Relaxed structures from a DFT study of the reaction Hf(NMe2)4 → Hf(NMe2)3* + NMe2* (dissociative adsorption) on bare β-Si3N4(0001)

They can include metastable forms and reference structures, such as a clean host or a free molecule. Learned potentials proposed many of the starting structures, and made any amorphous part.

A slab (C8H42HfN64Si45), relaxed in r2SCAN+rVV10 with the first 60 atoms held:
160
Lattice="13.1581 0 0 -6.5791 11.3953 0 0 0 25" pbc="T T F"
H 10.907 0.976 6
H 6.859 1.361 6
H 1.971 1.461 6
H 4.328 4.775 6
H 0.28 5.159 6
H 8.55 5.26 6
H -2.251 8.573 6
H 6.859 8.958 6
H 1.971 9.058 6
H 4.546 1.866 6.36
H -0.657 2.727 6.36
H 9.269 3.005 6.359
H -2.033 5.664 6.36
H 5.922 6.525 6.36
H 2.689 6.803 6.359
H 4.546 9.463 6.36
H -0.657 10.323 6.36
H -3.89 10.602 6.359
N 8.772 0 7.197
Si 10.487 0.212 7.197
Si 7.731 1.379 7.197
Si 1.52 2.207 7.197
N -0.203 2.392 7.197
N 4.609 2.426 7.197
N 8.752 2.779 7.197
N 2.193 3.798 7.197
Si 3.908 4.011 7.197
Si 1.152 5.177 7.197
Si 8.099 6.006 7.197
N -1.97 6.225 7.197
N 6.376 6.191 7.197
N 2.173 6.577 7.197
N -4.386 7.597 7.197
Si -2.672 7.809 7.197
Si 7.731 8.975 7.197
Si 1.52 9.804 7.197
N -0.203 9.989 7.197
N 4.609 10.023 7.197
N -4.406 10.375 7.197
N 4.386 0 8.649
N 10.985 1.02 8.649
N 1.97 1.372 8.649
N 6.783 1.406 8.649
Si 5.059 1.591 8.649
Si -1.152 2.42 8.649
Si 9.251 3.586 8.649
N -2.193 3.799 8.649
N 4.406 4.818 8.649
N 0.203 5.205 8.649
N 8.549 5.171 8.649
Si -1.52 5.389 8.649
Si 5.427 6.218 8.649
Si 2.672 7.384 8.649
N 4.386 7.597 8.649
N -2.173 8.617 8.649
N 1.97 8.969 8.649
N 6.782 9.003 8.649
Si 5.059 9.188 8.649
Si -1.152 10.017 8.649
Si -3.908 11.183 8.649
N 8.772 0 10.129
Si 10.501 0.184 10.064
Si 7.748 1.405 10.063
Si 1.494 2.21 10.064
N -0.23 2.35 10.114
N 4.66 2.424 10.114
N 8.75 2.807 10.11
N 2.192 3.799 10.103
Si 3.918 3.986 10.063
Si 1.166 5.199 10.064
Si 8.08 6.006 10.107
N -1.929 6.218 10.105
N 6.35 6.157 10.104
N 2.15 6.62 10.113
N -4.386 7.598 10.135
Si -2.659 7.794 10.111
Si 7.739 8.995 10.108
Si 1.489 9.806 10.064
N -0.226 9.974 10.109
N 4.631 10.01 10.109
N -4.419 10.415 10.106
N 10.909 1.024 11.539
N 6.817 1.334 11.538
N 2.047 1.455 11.527
N 4.298 4.842 11.527
N 0.234 5.102 11.529
N 2.018 9.031 11.536
N 4.39 0.016 11.605
Si 5.081 1.59 11.634
Si -1.162 2.401 11.633
Si 9.264 3.607 11.618
N -2.181 3.785 11.602
N 8.603 5.204 11.568
Si -1.513 5.388 11.618
Si 5.421 6.209 11.615
Si 2.662 7.4 11.632
N 4.37 7.589 11.601
N -2.223 8.645 11.571
N 6.781 8.945 11.563
Si 5.07 9.164 11.616
Si -1.175 10.017 11.617
Si -3.912 11.192 11.62
Si 7.962 1.451 12.767
Si 1.341 2.347 12.772
Si 3.873 3.783 12.77
Si 1.365 5.259 12.771
Si 1.346 9.959 12.77
Si 3.866 11.369 12.771
N 8.791 2.793 13.035
Si 7.967 5.991 12.961
N 6.343 6.092 12.981
N -1.884 6.239 12.984
Si -2.585 7.71 12.975
Si 7.767 9.111 12.966
N -0.23 10.015 13.03
N 4.603 9.974 13.037
N -4.482 10.461 12.986
N -0.24 2.347 13.051
N 4.672 2.42 13.052
N 2.155 6.629 13.05
N -4.39 7.613 13.171
N 2.193 3.796 13.255
N 2.198 11.393 13.268
H -2.71 5.394 14.615
H 6.026 7.2 14.62
N 7.153 9.009 14.731
H -3.368 10.156 14.729
H -1.625 10.237 14.686
H 7.176 3.706 14.777
N 8.319 5.481 14.755
N -2.374 8.262 14.755
H 9.666 3.851 14.859
H 5.075 8.641 14.872
H 6.124 10.825 15.006
H -0.296 8.241 15.109
C -2.462 9.701 15.141
C 9.632 4.902 15.162
H 6.278 5.155 15.239
H -1.063 6.65 15.155
C 6.013 8.156 15.16
H -5.281 10.945 15.183
C 7.233 4.646 15.327
Hf 8.739 7.578 15.34
C -1.184 7.693 15.431
C 7.012 10.324 15.396
H -2.404 9.775 16.228
H 9.748 4.965 16.254
H 6.038 8.044 16.253
H 7.461 4.426 16.374
H -1.305 7.802 16.513
H 6.902 10.167 16.471
H 8.068 6.19 17.205
N -4.375 8.188 17.275
H -3.921 10.189 17.662
C 8.284 6.995 17.936
C -4.204 9.283 18.196
H 7.334 7.175 18.459
H 9.003 6.567 18.647
H -5.136 9.489 18.743
H -3.429 9.065 18.944

A slab (C8H42HfN64Si45), relaxed in r2SCAN+rVV10 with the first 60 atoms held:
160
Lattice="13.1581 0 0 -6.5791 11.3953 0 0 0 25" pbc="T T F"
H 10.907 0.976 6
H 6.859 1.361 6
H 1.971 1.461 6
H 4.328 4.775 6
H 0.28 5.159 6
H 8.55 5.26 6
H -2.251 8.573 6
H 6.859 8.958 6
H 1.971 9.058 6
H 4.546 1.866 6.36
H -0.657 2.727 6.36
H 9.269 3.005 6.359
H -2.033 5.664 6.36
H 5.922 6.525 6.36
H 2.689 6.803 6.359
H 4.546 9.463 6.36
H -0.657 10.323 6.36
H -3.89 10.602 6.359
N 8.772 0 7.197
Si 10.487 0.212 7.197
Si 7.731 1.379 7.197
Si 1.52 2.207 7.197
N -0.203 2.392 7.197
N 4.609 2.426 7.197
N 8.752 2.779 7.197
N 2.193 3.798 7.197
Si 3.908 4.011 7.197
Si 1.152 5.177 7.197
Si 8.099 6.006 7.197
N -1.97 6.225 7.197
N 6.376 6.191 7.197
N 2.173 6.577 7.197
N -4.386 7.597 7.197
Si -2.672 7.809 7.197
Si 7.731 8.975 7.197
Si 1.52 9.804 7.197
N -0.203 9.989 7.197
N 4.609 10.023 7.197
N -4.406 10.375 7.197
N 4.386 0 8.649
N 10.985 1.02 8.649
N 1.97 1.372 8.649
N 6.783 1.406 8.649
Si 5.059 1.591 8.649
Si -1.152 2.42 8.649
Si 9.251 3.586 8.649
N -2.193 3.799 8.649
N 4.406 4.818 8.649
N 0.203 5.205 8.649
N 8.549 5.171 8.649
Si -1.52 5.389 8.649
Si 5.427 6.218 8.649
Si 2.672 7.384 8.649
N 4.386 7.597 8.649
N -2.173 8.617 8.649
N 1.97 8.969 8.649
N 6.782 9.003 8.649
Si 5.059 9.188 8.649
Si -1.152 10.017 8.649
Si -3.908 11.183 8.649
N 8.772 0.006 10.1
Si 10.503 0.206 10.113
Si 7.747 1.4 10.055
Si 1.504 2.2 10.082
N -0.22 2.356 10.1
N 4.641 2.421 10.105
N 8.746 2.809 10.103
N 2.199 3.798 10.111
Si 3.92 3.989 10.065
Si 1.179 5.2 10.062
Si 8.07 6.009 10.059
N -1.926 6.215 10.112
N 6.344 6.173 10.107
N 2.178 6.619 10.121
N 8.757 7.594 10.114
Si -2.674 7.78 10.062
Si 7.722 8.999 10.129
Si 1.498 9.815 10.06
N -0.226 9.949 10.111
N -4.428 10.405 10.104
N 4.665 10.029 10.153
N 6.775 1.33 11.499
N 2.075 1.43 11.533
N 4.319 4.858 11.527
N 0.251 5.117 11.528
N 8.641 5.217 11.498
N -2.261 8.615 11.525
N 2.041 9.045 11.532
N 10.88 1.072 11.572
Si 5.049 1.567 11.612
Si -1.144 2.404 11.608
Si 9.268 3.592 11.611
N -2.172 3.795 11.616
Si -1.477 5.376 11.631
Si 5.419 6.228 11.628
Si 2.679 7.423 11.645
N 6.82 8.925 11.635
Si -1.184 9.982 11.625
Si -3.911 11.164 11.617
N -2.194 11.376 11.585
N 4.4 7.649 11.693
Si 5.111 9.243 11.693
Si 7.9 1.456 12.735
Si 7.962 6.138 12.733
Si 1.288 9.962 12.729
Si 1.42 2.287 12.845
Si 3.882 3.794 12.766
Si 1.392 5.271 12.764
Si -2.681 7.535 12.755
Si 10.449 0.277 13.04
N -0.177 2.285 12.969
N 4.627 2.397 13.026
N 8.714 2.811 13.003
N 6.382 6.073 12.984
N -1.85 6.195 13.05
N -0.28 9.916 13.044
N -4.451 10.428 13.009
N 2.17 6.643 13.051
Si 7.85 9.036 13.055
N 4.802 10.235 13.132
N 2.124 11.386 13.128
N 2.21 3.818 13.227
N -4.327 7.538 13.197
H 2.043 0.759 14.019
H -1.25 2.725 14.548
N 10.697 0.978 14.717
H 10.169 3.027 14.748
H 5.485 7.63 14.652
N 7.129 8.988 14.737
C 1.878 1.253 15.021
Hf 5.818 10.817 14.977
H 1.898 2.352 15.071
C 11.008 2.403 15.054
H 7.007 6.906 15.152
C 6.39 7.801 15.228
H -4.216 9.94 15.344
H 2.817 0.938 15.503
H 8.75 1.374 15.474
H 3.489 9.007 15.45
H 2.597 11.053 15.489
N 0.687 0.722 15.611
C 9.562 0.658 15.632
H -4.325 8.208 15.744
C -4.879 9.15 15.683
H 11.132 2.465 16.136
H 6.151 7.966 16.277
C 3.803 9.114 16.492
N 4.957 9.994 16.615
H 9.917 0.755 16.659
H 0.383 2.489 16.733
H -5.267 9.387 16.677
C 0.413 1.4 16.871
H 4.032 8.106 16.861
H 2.951 9.491 17.075
H -0.56 1.109 17.275
H 1.173 1.175 17.634
C 5.404 10.024 17.993
H 6.334 10.581 18.105
H 5.584 9.005 18.367
H 4.652 10.48 18.654

A slab (C8H42HfN64Si45), relaxed in r2SCAN+rVV10 with the first 60 atoms held:
160
Lattice="13.1581 0 0 -6.5791 11.3953 0 0 0 25" pbc="T T F"
H 10.907 0.976 6
H 6.859 1.361 6
H 1.971 1.461 6
H 4.328 4.775 6
H 0.28 5.159 6
H 8.55 5.26 6
H -2.251 8.573 6
H 6.859 8.958 6
H 1.971 9.058 6
H 4.546 1.866 6.36
H -0.657 2.727 6.36
H 9.268 3.005 6.359
H -2.033 5.664 6.36
H 5.922 6.525 6.36
H 2.69 6.803 6.359
H 4.546 9.463 6.36
H -0.657 10.323 6.36
H -3.89 10.602 6.359
N 8.772 0 7.197
Si 10.487 0.212 7.197
Si 7.731 1.378 7.197
Si 1.52 2.207 7.197
N -0.203 2.392 7.197
N 4.609 2.426 7.197
N 8.752 2.779 7.197
N 2.193 3.798 7.197
Si 3.908 4.011 7.197
Si 1.152 5.177 7.197
Si 8.099 6.006 7.197
N -1.97 6.225 7.197
N 6.376 6.19 7.197
N 2.173 6.577 7.197
N -4.386 7.597 7.197
Si -2.672 7.809 7.197
Si 7.731 8.975 7.197
Si 1.52 9.804 7.197
N -0.203 9.989 7.197
N 4.609 10.023 7.197
N -4.406 10.375 7.197
N 4.386 0 8.649
N 10.985 1.02 8.649
N 1.97 1.372 8.649
N 6.782 1.406 8.649
Si 5.059 1.591 8.649
Si -1.152 2.42 8.649
Si 9.251 3.586 8.649
N -2.193 3.798 8.649
N 4.406 4.818 8.649
N 0.203 5.205 8.649
N 8.549 5.171 8.649
Si -1.52 5.39 8.649
Si 5.427 6.218 8.649
Si 2.672 7.384 8.649
N 4.386 7.597 8.649
N -2.173 8.617 8.649
N 1.97 8.969 8.649
N 6.782 9.003 8.649
Si 5.059 9.188 8.649
Si -1.152 10.017 8.649
Si -3.908 11.183 8.649
N 8.773 -0.001 10.134
Si 10.499 0.196 10.108
Si 7.74 1.394 10.108
Si 1.488 2.209 10.064
N -0.226 2.38 10.109
N 4.634 2.414 10.111
N 8.736 2.817 10.105
N 2.193 3.798 10.13
Si 3.922 3.983 10.064
Si 1.168 5.203 10.064
Si 8.072 6.009 10.064
N 6.349 6.148 10.115
N -1.921 6.223 10.114
N 2.172 6.603 10.109
N -4.385 7.597 10.104
Si -2.659 7.787 10.065
Si 7.746 8.997 10.064
Si 1.5 9.801 10.111
N -0.23 9.957 10.106
N 4.65 10.015 10.106
N -4.429 10.419 10.114
N 2.012 1.436 11.539
N 4.327 4.825 11.538
N 0.233 5.132 11.537
N 8.623 5.252 11.528
N -2.278 8.642 11.53
N 6.815 8.895 11.527
N 10.935 1.051 11.563
N 6.784 1.342 11.569
Si 5.071 1.568 11.618
Si -1.178 2.423 11.616
Si 9.244 3.596 11.615
N -2.192 3.816 11.602
Si -1.502 5.389 11.633
Si 5.416 6.2 11.634
Si 2.684 7.404 11.616
N 4.398 7.585 11.605
N 2.019 8.997 11.571
Si 5.07 9.188 11.62
Si -1.156 10.011 11.619
Si -3.919 11.201 11.634
N -2.211 11.391 11.603
Si 1.335 2.362 12.772
Si 3.855 3.775 12.767
Si 1.373 5.249 12.77
Si 7.918 6.15 12.77
Si -2.708 7.583 12.772
Si -5.218 9.061 12.773
Si 10.587 0.114 12.966
Si 7.783 1.5 12.963
N -0.242 2.421 13.037
N 4.603 2.386 13.035
N 8.68 2.857 12.981
N 2.21 6.585 13.029
Si 1.391 9.778 12.975
N -0.233 9.907 12.985
N 4.722 10.046 12.987
N 6.338 6.14 13.053
N -1.917 6.215 13.051
N -4.428 10.431 13.052
N 2.209 11.39 13.172
N 2.189 3.795 13.268
N 8.77 7.598 13.256
H 9.808 2.582 14.609
H -0.551 11.039 14.63
N 10.806 0.699 14.728
H 3.096 7.675 14.69
H 3.903 9.223 14.726
H 5.078 1.094 14.836
N 7.165 1.446 14.759
H 6.186 3.315 14.804
N 1.766 9.317 14.753
H 11.531 2.681 14.873
H -0.265 0.683 14.999
H 0.706 7.529 15.11
C 3.054 8.67 15.141
C 6.001 0.604 15.162
C 10.638 2.114 15.155
H 7.9 3.382 15.222
H -0.287 8.988 15.152
H 5.541 10.5 15.184
Hf 8.774 0.034 15.34
C 6.989 2.803 15.335
C 12.017 0.165 15.394
C 0.677 8.573 15.43
H 10.519 2.15 16.247
H 3.09 8.588 16.228
H 5.981 0.49 16.255
H 6.712 2.715 16.39
H 11.938 0.344 16.468
H 0.831 8.625 16.512
H 7.876 1.256 17.236
N 2.713 11.07 17.268
H 4.251 9.704 17.624
C 8.485 0.67 17.953
C 3.585 10.366 18.175
H 9.097 1.409 18.488
H 7.769 0.227 18.658
H 4.205 11.068 18.751
H 3.017 9.764 18.897

A slab (C8H42HfN64Si45), relaxed in r2SCAN+rVV10 with the first 60 atoms held:
160
Lattice="13.1581 0 0 -6.5791 11.3953 0 0 0 25" pbc="T T F"
H 10.907 0.976 6
H 6.859 1.361 6
H 1.971 1.461 6
H 4.328 4.775 6
H 0.28 5.159 6
H 8.55 5.26 6
H -2.251 8.573 6
H 6.859 8.958 6
H 1.971 9.058 6
H 4.546 1.866 6.36
H -0.657 2.727 6.36
H 9.269 3.005 6.359
H -2.033 5.664 6.36
H 5.922 6.525 6.36
H 2.689 6.803 6.359
H 4.546 9.463 6.36
H -0.657 10.323 6.36
H -3.89 10.602 6.359
N 8.772 0 7.197
Si 10.487 0.212 7.197
Si 7.731 1.379 7.197
Si 1.52 2.207 7.197
N -0.203 2.392 7.197
N 4.609 2.426 7.197
N 8.752 2.779 7.197
N 2.193 3.798 7.197
Si 3.908 4.011 7.197
Si 1.152 5.177 7.197
Si 8.099 6.006 7.197
N -1.97 6.225 7.197
N 6.376 6.191 7.197
N 2.173 6.577 7.197
N -4.386 7.597 7.197
Si -2.672 7.809 7.197
Si 7.731 8.975 7.197
Si 1.52 9.804 7.197
N -0.203 9.989 7.197
N 4.609 10.023 7.197
N -4.406 10.375 7.197
N 4.386 0 8.649
N 10.985 1.02 8.649
N 1.97 1.372 8.649
N 6.783 1.406 8.649
Si 5.059 1.591 8.649
Si -1.152 2.42 8.649
Si 9.251 3.586 8.649
N -2.193 3.799 8.649
N 4.406 4.818 8.649
N 0.203 5.205 8.649
N 8.549 5.171 8.649
Si -1.52 5.389 8.649
Si 5.427 6.218 8.649
Si 2.672 7.384 8.649
N 4.386 7.597 8.649
N -2.173 8.617 8.649
N 1.97 8.969 8.649
N 6.782 9.003 8.649
Si 5.059 9.188 8.649
Si -1.152 10.017 8.649
Si -3.908 11.183 8.649
N 8.796 0.004 10.121
Si 10.522 0.202 10.14
Si 7.754 1.395 10.061
Si 1.487 2.214 10.064
N -0.232 2.375 10.104
N 4.645 2.415 10.094
N 8.764 2.811 10.107
N 2.195 3.807 10.131
Si 3.941 3.977 10.101
Si 1.174 5.197 10.073
Si 8.077 6.015 10.061
N -1.907 6.213 10.126
N 6.353 6.188 10.104
N 2.191 6.604 10.112
N -4.391 7.607 10.126
Si -2.649 7.779 10.069
Si 7.743 9.014 10.068
Si 1.492 9.815 10.104
N -0.225 9.958 10.089
N 4.641 9.995 10.134
N -4.446 10.426 10.107
N 6.804 1.328 11.496
N 2.019 1.447 11.524
N 8.633 5.245 11.519
N -2.254 8.634 11.519
N -2.227 11.39 11.483
Si 5.068 1.554 11.603
Si 9.27 3.603 11.624
N -2.164 3.8 11.601
N 4.393 4.794 11.559
N 0.318 5.265 11.598
Si 5.431 6.166 11.614
Si 2.656 7.442 11.565
N 1.951 9.008 11.59
N 6.809 8.97 11.563
Si 5.076 9.181 11.621
Si -1.184 10.043 11.587
Si -3.912 11.233 11.612
N 11.031 0.928 11.651
Si -1.144 2.392 11.651
Si -1.456 5.38 11.659
N 4.391 7.589 11.702
Si 7.959 1.432 12.731
Si 1.445 2.458 12.748
Si 1.521 5.27 12.808
Si 7.977 6.18 12.754
Si -2.657 7.601 12.782
Si -5.154 9.075 12.769
N 4.635 2.292 13.011
N -0.132 2.585 12.975
N 8.715 2.831 12.997
Si 4.123 3.826 12.997
N 6.396 6.25 12.992
Si 1.285 9.897 12.976
N -0.324 10.053 12.977
N -4.378 10.444 13.037
N -1.914 6.208 13.06
N 2.359 6.666 13.104
N 4.493 9.833 13.116
N 8.767 0.011 13.185
Si 10.543 0.109 13.153
N 2.319 3.844 13.274
N -4.34 7.616 13.258
H 0.237 7.513 13.968
H 4.685 4.579 14.162
H 6.515 11.353 14.213
Hf 3.683 8.245 14.295
N 11.169 0.753 14.61
N 1.615 9.044 14.561
C 0.522 8.067 14.851
C 12.571 0.546 14.965
H -0.08 1.508 15.039
H 11.034 2.797 15.14
H 9.512 1.911 15.197
N 4.823 6.607 15.241
H 6.593 7.741 15.248
H -0.353 8.621 15.19
H 3.277 5.252 15.324
C 10.58 1.83 15.388
C 4.33 5.444 15.5
H 0.549 10.641 15.456
H 0.839 7.378 15.639
C 1.482 10.093 15.623
H 2.315 10.787 15.604
H 6.8 6.053 15.715
C 6.135 6.916 15.792
H 12.674 0.038 15.93
H 4.852 4.744 16.154
N 3.828 8.748 16.286
H 4.479 10.72 16.299
H 10.738 1.634 16.457
H 1.44 9.6 16.592
H 2.667 7.027 16.735
H 6.035 7.212 16.84
C 4.333 9.901 16.993
C 3.259 7.803 17.225
H 5.278 9.688 17.515
H 4.029 7.29 17.827
H 3.614 10.237 17.754
H 2.587 8.31 17.93

A slab (C8H42HfN64Si45), relaxed in r2SCAN+rVV10 with the first 60 atoms held:
160
Lattice="13.1581 0 0 -6.5791 11.3953 0 0 0 25" pbc="T T F"
H 10.907 0.976 6
H 6.859 1.361 6
H 1.971 1.461 6
H 4.328 4.775 6
H 0.28 5.159 6
H 8.55 5.26 6
H -2.251 8.573 6
H 6.859 8.958 6
H 1.971 9.058 6
H 4.546 1.866 6.36
H -0.657 2.727 6.36
H 9.268 3.005 6.359
H -2.033 5.664 6.36
H 5.922 6.525 6.36
H 2.69 6.803 6.359
H 4.546 9.463 6.36
H -0.657 10.323 6.36
H -3.89 10.602 6.359
N 8.772 0 7.197
Si 10.487 0.212 7.197
Si 7.731 1.378 7.197
Si 1.52 2.207 7.197
N -0.203 2.392 7.197
N 4.609 2.426 7.197
N 8.752 2.779 7.197
N 2.193 3.798 7.197
Si 3.908 4.011 7.197
Si 1.152 5.177 7.197
Si 8.099 6.006 7.197
N -1.97 6.225 7.197
N 6.376 6.19 7.197
N 2.173 6.577 7.197
N -4.386 7.597 7.197
Si -2.672 7.809 7.197
Si 7.731 8.975 7.197
Si 1.52 9.804 7.197
N -0.203 9.989 7.197
N 4.609 10.023 7.197
N -4.406 10.375 7.197
N 4.386 0 8.649
N 10.985 1.02 8.649
N 1.97 1.372 8.649
N 6.782 1.406 8.649
Si 5.059 1.591 8.649
Si -1.152 2.42 8.649
Si 9.251 3.586 8.649
N -2.193 3.798 8.649
N 4.406 4.818 8.649
N 0.203 5.205 8.649
N 8.549 5.171 8.649
Si -1.52 5.39 8.649
Si 5.427 6.218 8.649
Si 2.672 7.384 8.649
N 4.386 7.597 8.649
N -2.173 8.617 8.649
N 1.97 8.969 8.649
N 6.782 9.003 8.649
Si 5.059 9.188 8.649
Si -1.152 10.017 8.649
Si -3.908 11.183 8.649
Si 10.49 0.202 10.037
Si 7.707 1.409 10.134
Si 1.518 2.208 10.066
N -0.19 2.41 10.077
N 4.617 2.417 10.095
N 8.742 2.802 10.089
N 2.201 3.809 10.144
Si 3.927 3.993 10.072
Si 1.166 5.202 10.064
Si 8.055 5.956 10.1
N -1.96 6.223 10.099
N 6.328 6.165 10.13
N 2.182 6.604 10.104
Si -2.701 7.793 10.068
Si 7.706 9.006 10.139
Si 1.484 9.788 10.136
N -0.234 9.956 10.127
N 4.602 10.019 10.071
N -4.425 10.396 10.109
N 8.769 0.007 10.196
N 8.721 7.562 10.179
N 10.996 1.099 11.379
N 2.024 1.406 11.518
N 4.316 4.87 11.539
N 0.201 5.146 11.515
N -2.315 8.645 11.512
N 6.752 1.453 11.589
Si 5.027 1.567 11.61
Si -1.111 2.441 11.573
Si 9.332 3.482 11.593
N -2.155 3.818 11.594
N 8.557 5.101 11.599
Si -1.529 5.419 11.624
Si 5.4 6.244 11.645
Si 2.645 7.405 11.613
N 1.986 8.989 11.599
N 6.736 9.016 11.616
Si 5.018 9.291 11.577
Si -3.906 11.15 11.649
N -2.189 11.366 11.613
N 4.374 7.673 11.732
Si -1.161 9.962 11.671
Si 9.933 0.614 12.605
Si 1.357 2.305 12.778
N 9.093 2.262 12.816
Si 3.81 3.814 12.766
Si 1.32 5.213 12.761
Si 7.942 6.177 12.772
Si -2.76 7.626 12.779
N 4.408 10.39 12.841
N -0.229 2.379 13.016
N 4.47 2.382 12.979
N -1.986 6.233 13.022
N 6.35 6.161 13.028
N 2.196 6.53 12.979
N -4.462 10.431 13.038
Si 7.618 1.408 13.099
Si 7.721 9.127 13.068
N -0.298 9.716 13.076
Si 1.341 9.688 13.069
N 1.939 11.312 13.224
N 2.144 3.785 13.273
N 8.734 7.619 13.273
H 11.419 1.598 14.641
N 6.871 1.822 14.574
H 3.287 7.315 14.64
N 6.664 9.187 14.627
Hf 4.405 9.725 14.623
H 5.711 0.072 14.719
H 7.813 3.689 14.668
N 2.21 9.16 14.714
H 6.022 7.165 14.781
H 6.047 3.754 14.87
C 6.952 3.167 15.094
H -5.815 11.156 15.075
C 5.841 1.029 15.229
H 4.879 1.548 15.206
C 2.581 7.852 15.286
H 1.741 7.163 15.401
C 6.458 7.945 15.412
C -5.815 10.171 15.531
H 1.332 10.924 15.506
C 11.052 1.341 15.637
H -4.777 9.873 15.703
C 1.395 9.866 15.745
H 10.069 1.804 15.792
H 7.399 7.557 15.819
H 0.387 9.445 15.778
N 4.416 11.298 15.831
H 7.079 3.14 16.184
H 6.122 0.847 16.278
H 11.762 1.791 16.344
H 2.998 8.022 16.296
H 5.825 8.167 16.293
H 6.818 10.2 16.489
H 1.859 9.749 16.727
C 4.27 10.946 17.231
H 4.209 9.855 17.371
H 3.359 11.375 17.668
H 5.129 11.295 17.821

A slab (C8H42HfN64Si45), relaxed in r2SCAN+rVV10 with the first 60 atoms held:
160
Lattice="13.1581 0 0 -6.5791 11.3953 0 0 0 25" pbc="T T F"
H 10.907 0.976 6
H 6.859 1.361 6
H 1.971 1.461 6
H 4.328 4.775 6
H 0.28 5.159 6
H 8.55 5.26 6
H -2.251 8.573 6
H 6.859 8.958 6
H 1.971 9.058 6
H 4.546 1.866 6.36
H -0.657 2.727 6.36
H 9.269 3.005 6.359
H -2.033 5.664 6.36
H 5.922 6.525 6.36
H 2.689 6.803 6.359
H 4.546 9.463 6.36
H -0.657 10.323 6.36
H -3.89 10.602 6.359
N 8.772 0 7.197
Si 10.487 0.212 7.197
Si 7.731 1.379 7.197
Si 1.52 2.207 7.197
N -0.203 2.392 7.197
N 4.609 2.426 7.197
N 8.752 2.779 7.197
N 2.193 3.798 7.197
Si 3.908 4.011 7.197
Si 1.152 5.177 7.197
Si 8.099 6.006 7.197
N -1.97 6.225 7.197
N 6.376 6.191 7.197
N 2.173 6.577 7.197
N -4.386 7.597 7.197
Si -2.672 7.809 7.197
Si 7.731 8.975 7.197
Si 1.52 9.804 7.197
N -0.203 9.989 7.197
N 4.609 10.023 7.197
N -4.406 10.375 7.197
N 4.386 0 8.649
N 10.985 1.02 8.649
N 1.97 1.372 8.649
N 6.783 1.406 8.649
Si 5.059 1.591 8.649
Si -1.152 2.42 8.649
Si 9.251 3.586 8.649
N -2.193 3.799 8.649
N 4.406 4.818 8.649
N 0.203 5.205 8.649
N 8.549 5.171 8.649
Si -1.52 5.389 8.649
Si 5.427 6.218 8.649
Si 2.672 7.384 8.649
N 4.386 7.597 8.649
N -2.173 8.617 8.649
N 1.97 8.969 8.649
N 6.782 9.003 8.649
Si 5.059 9.188 8.649
Si -1.152 10.017 8.649
Si -3.908 11.183 8.649
N 8.772 0 10.129
Si 10.501 0.184 10.064
Si 7.748 1.405 10.063
Si 1.494 2.21 10.064
N -0.23 2.35 10.114
N 4.659 2.424 10.114
N 8.75 2.807 10.11
N 2.192 3.799 10.103
Si 3.918 3.987 10.063
Si 1.166 5.199 10.064
Si 8.081 6.006 10.107
N -1.929 6.218 10.105
N 6.35 6.157 10.104
N 2.15 6.62 10.114
N -4.386 7.598 10.134
Si -2.659 7.794 10.11
Si 7.739 8.995 10.108
Si 1.489 9.806 10.064
N -0.225 9.975 10.109
N 4.631 10.01 10.109
N -4.419 10.415 10.106
N 10.909 1.025 11.539
N 6.816 1.335 11.538
N 2.047 1.455 11.527
N 4.298 4.841 11.528
N 0.234 5.102 11.529
N 2.018 9.031 11.536
N 4.39 0.016 11.605
Si 5.08 1.59 11.634
Si -1.162 2.402 11.633
Si 9.264 3.607 11.618
N -2.18 3.786 11.602
N 8.604 5.205 11.568
Si -1.513 5.388 11.618
Si 5.422 6.208 11.615
Si 2.663 7.4 11.633
N 4.371 7.589 11.602
N -2.223 8.645 11.571
N 6.781 8.945 11.563
Si 5.07 9.164 11.616
Si -1.175 10.018 11.616
Si -3.912 11.192 11.62
Si 7.962 1.451 12.767
Si 1.341 2.347 12.772
Si 3.873 3.783 12.77
Si 1.365 5.259 12.771
Si 1.346 9.96 12.769
Si 3.865 11.37 12.771
N 8.79 2.794 13.035
Si 7.968 5.99 12.962
N 6.344 6.088 12.981
N -1.885 6.24 12.984
Si -2.585 7.711 12.974
Si 7.766 9.112 12.966
N -0.23 10.016 13.029
N 4.603 9.975 13.036
N -4.482 10.461 12.987
N -0.24 2.346 13.051
N 4.671 2.419 13.052
N 2.154 6.629 13.051
N -4.39 7.613 13.172
N 2.193 3.796 13.255
N 2.198 11.394 13.268
H -2.707 5.391 14.619
H 6.02 7.202 14.606
N 7.149 9.009 14.727
H -3.355 10.165 14.722
H -1.61 10.235 14.697
H 7.18 3.707 14.789
N 8.322 5.482 14.757
N -2.373 8.265 14.754
H 9.666 3.849 14.853
H 5.071 8.644 14.872
H 6.119 10.823 15.004
H -0.295 8.239 15.11
C -2.455 9.704 15.142
C 9.634 4.898 15.162
H 6.28 5.158 15.239
H -1.065 6.65 15.151
C 6.009 8.155 15.153
H -5.286 10.945 15.182
C 7.235 4.651 15.333
Hf 8.74 7.581 15.339
C -1.185 7.692 15.43
C 7.007 10.324 15.394
H 6.037 8.033 16.245
H -2.408 9.775 16.229
H 9.749 4.955 16.255
H 7.461 4.439 16.382
H -1.307 7.799 16.512
H 6.896 10.164 16.469
H 8.09 6.202 17.223
N -4.369 8.204 17.27
H -3.933 10.213 17.634
C 8.303 7.014 17.946
C -4.186 9.306 18.181
H 7.355 7.191 18.474
H 9.03 6.598 18.656
H -5.103 9.501 18.755
H -3.385 9.103 18.905
